Relaxed structures: P42/mnm CoF2(100) on Fd-3m Si(110)

3 cells of CoF2(100) on 2 of Si(110), with [01-1] along [001]; the film is strained by −1.4% and −4.3% in the plane and +4.2% along its normal. The learned potential PET-MAD placed the film on the substrate, for up to three pairs of terminations. DFT then relaxed up to 6 Å on each side of the interface, with the rest of the substrate held and the rest of the film rigid, and the same atoms of each slab alone.

The interface (24 Co, 48 F, 4 H and 48 Si atoms), relaxed in r2SCAN+rVV10:
124
Lattice="0 5.431 0 -7.6806 0 0 0 0 56" pbc="T T F"
H -7.673 2.223 6.703
H -3.832 2.223 6.703
H -5.749 4.58 6.703
H -1.909 4.58 6.703
Si -5.753 0.02 7.919
Si -1.913 0.02 7.919
Si -7.672 1.355 7.92
Si -3.832 1.355 7.92
Si -7.675 2.723 9.819
Si -3.835 2.723 9.819
Si -5.754 4.077 9.818
Si -1.914 4.077 9.818
Si -5.758 0.004 11.733
Si -1.918 0.004 11.733
Si -7.677 1.359 11.732
Si -3.836 1.359 11.732
Si -3.84 2.716 13.646
Si 0 2.716 13.646
Si -5.76 4.073 13.646
Si -1.92 4.073 13.646
Si -5.76 0 15.566
Si -1.92 0 15.566
Si -3.84 1.358 15.566
Si 0 1.358 15.566
Si -3.84 2.716 17.487
Si 0 2.716 17.487
Si -5.76 4.073 17.487
Si -1.92 4.073 17.487
Si -5.76 0 19.407
Si -1.92 0 19.407
Si -3.84 1.358 19.407
Si 0 1.358 19.407
Si -3.84 2.716 21.327
Si 0 2.716 21.327
Si -5.76 4.073 21.327
Si -1.92 4.073 21.327
Si -5.76 0 23.247
Si -1.92 0 23.247
Si -3.84 1.358 23.247
Si 0 1.358 23.247
Si -3.837 2.749 25.123
Si -0.017 2.693 25.183
Si -5.789 4.055 25.162
Si -1.903 4.091 25.19
Si -3.867 1.295 26.942
Si -1.919 0.009 27.131
Si -7.676 1.385 27.142
Si -5.793 5.413 27.075
Si -3.927 2.732 28.732
Si -0.056 2.773 29.049
Si -2.023 4.062 29.045
Si -5.81 4.141 29.073
F -6.479 0.128 29.971
F -3.972 1.676 30.067
F -4.809 4.21 30.691
Co -7.676 2.35 31.304
Co -2.407 4.338 31.341
Co -5.107 0.607 31.436
F -3.301 0.413 32.305
F -5.902 2.221 32.27
F -0.69 3.97 32.329
F -0.771 1.22 32.747
F -3.284 3.127 32.748
F -5.861 5 32.957
Co -2.515 1.534 33.747
Co -5.065 3.321 33.742
Co -7.67 5.086 33.817
F -4.334 1.663 34.668
F -6.869 3.434 34.697
F -1.796 5.304 34.7
F -6.913 0.736 35.312
F -1.76 2.589 35.254
F -4.329 4.367 35.282
Co -5.083 0.599 36.203
Co -7.643 2.41 36.203
Co -2.523 4.22 36.203
F -3.278 0.439 37.114
F -5.838 2.249 37.114
F -0.718 4.059 37.114
F -0.717 1.345 37.704
F -3.277 3.155 37.704
F -5.838 4.965 37.704
Co -2.523 1.505 38.616
Co -5.084 3.315 38.616
Co -7.644 5.126 38.616
F -4.326 1.668 39.532
F -6.886 3.478 39.532
F -1.766 5.289 39.532
F -6.886 0.762 40.114
F -1.766 2.573 40.114
F -4.326 4.383 40.114
Co -5.083 0.599 41.03
Co -7.643 2.41 41.03
Co -2.523 4.22 41.03
F -3.278 0.439 41.942
F -5.838 2.249 41.942
F -0.718 4.059 41.942
F -0.717 1.345 42.532
F -3.277 3.155 42.532
F -5.838 4.965 42.532
Co -2.523 1.505 43.444
Co -5.084 3.315 43.444
Co -7.644 5.126 43.444
F -4.354 1.632 44.322
F -6.914 3.443 44.322
F -1.794 5.253 44.322
F -6.912 0.726 45.001
F -1.792 2.537 45.001
F -4.352 4.347 45.001
Co -5.079 0.603 45.873
Co -7.639 2.413 45.873
Co -2.519 4.223 45.873
F -3.221 0.514 46.711
F -5.782 2.324 46.711
F -0.661 4.135 46.711
F -0.636 1.457 47.487
F -3.196 3.267 47.487
F -5.756 5.077 47.487
Co -2.545 1.473 48.321
Co -5.105 3.283 48.321
Co -7.665 5.093 48.321
F -1.631 0.052 49.267
F -4.191 1.862 49.267
F -6.751 3.672 49.267

The strained slab of P42/mnm CoF2(100) alone (24 Co and 48 F atoms), relaxed in r2SCAN+rVV10:
72
Lattice="0 5.431 0 -7.6806 0 0 0 0 32" pbc="T T F"
F -1.635 2.759 6.55
F -6.755 0.949 6.551
F -4.196 4.569 6.55
Co -5.099 0.576 7.497
Co -7.659 2.386 7.496
Co -2.539 4.196 7.496
F -3.198 0.547 8.344
F -5.759 2.357 8.344
F -0.639 4.167 8.345
F -0.66 1.421 9.109
F -3.22 3.231 9.109
F -5.781 5.041 9.109
Co -2.515 1.513 9.951
Co -5.075 3.324 9.952
Co -7.636 5.134 9.952
F -4.35 1.634 10.828
F -6.911 3.444 10.828
F -1.79 5.254 10.828
F -6.911 0.729 11.5
F -1.79 2.539 11.5
F -4.351 4.349 11.5
Co -5.081 0.602 12.38
Co -7.641 2.413 12.38
Co -2.521 4.223 12.38
F -3.276 0.442 13.292
F -5.836 2.252 13.292
F -0.716 4.062 13.292
F -0.715 1.348 13.882
F -3.275 3.158 13.882
F -5.835 4.968 13.882
Co -2.521 1.508 14.794
Co -5.081 3.318 14.794
Co -7.641 5.129 14.794
F -4.324 1.671 15.709
F -6.884 3.481 15.709
F -1.764 5.292 15.709
F -6.884 0.765 16.292
F -1.764 2.576 16.292
F -4.324 4.386 16.292
Co -5.081 0.602 17.208
Co -7.641 2.413 17.208
Co -2.521 4.223 17.208
F -3.276 0.442 18.12
F -5.836 2.252 18.12
F -0.716 4.062 18.12
F -0.715 1.348 18.709
F -3.275 3.158 18.709
F -5.835 4.968 18.709
Co -2.521 1.508 19.622
Co -5.081 3.318 19.622
Co -7.641 5.129 19.622
F -4.351 1.635 20.499
F -6.912 3.446 20.499
F -1.791 5.256 20.499
F -6.91 0.729 21.178
F -1.789 2.539 21.178
F -4.35 4.35 21.178
Co -5.077 0.606 22.051
Co -7.637 2.416 22.051
Co -2.517 4.226 22.051
F -3.219 0.517 22.889
F -5.779 2.327 22.889
F -0.659 4.138 22.889
F -0.633 1.46 23.664
F -3.194 3.27 23.664
F -5.754 5.08 23.664
Co -2.543 1.476 24.499
Co -5.103 3.286 24.499
Co -7.663 5.096 24.499
F -1.628 0.055 25.445
F -4.189 1.865 25.445
F -6.749 3.675 25.445
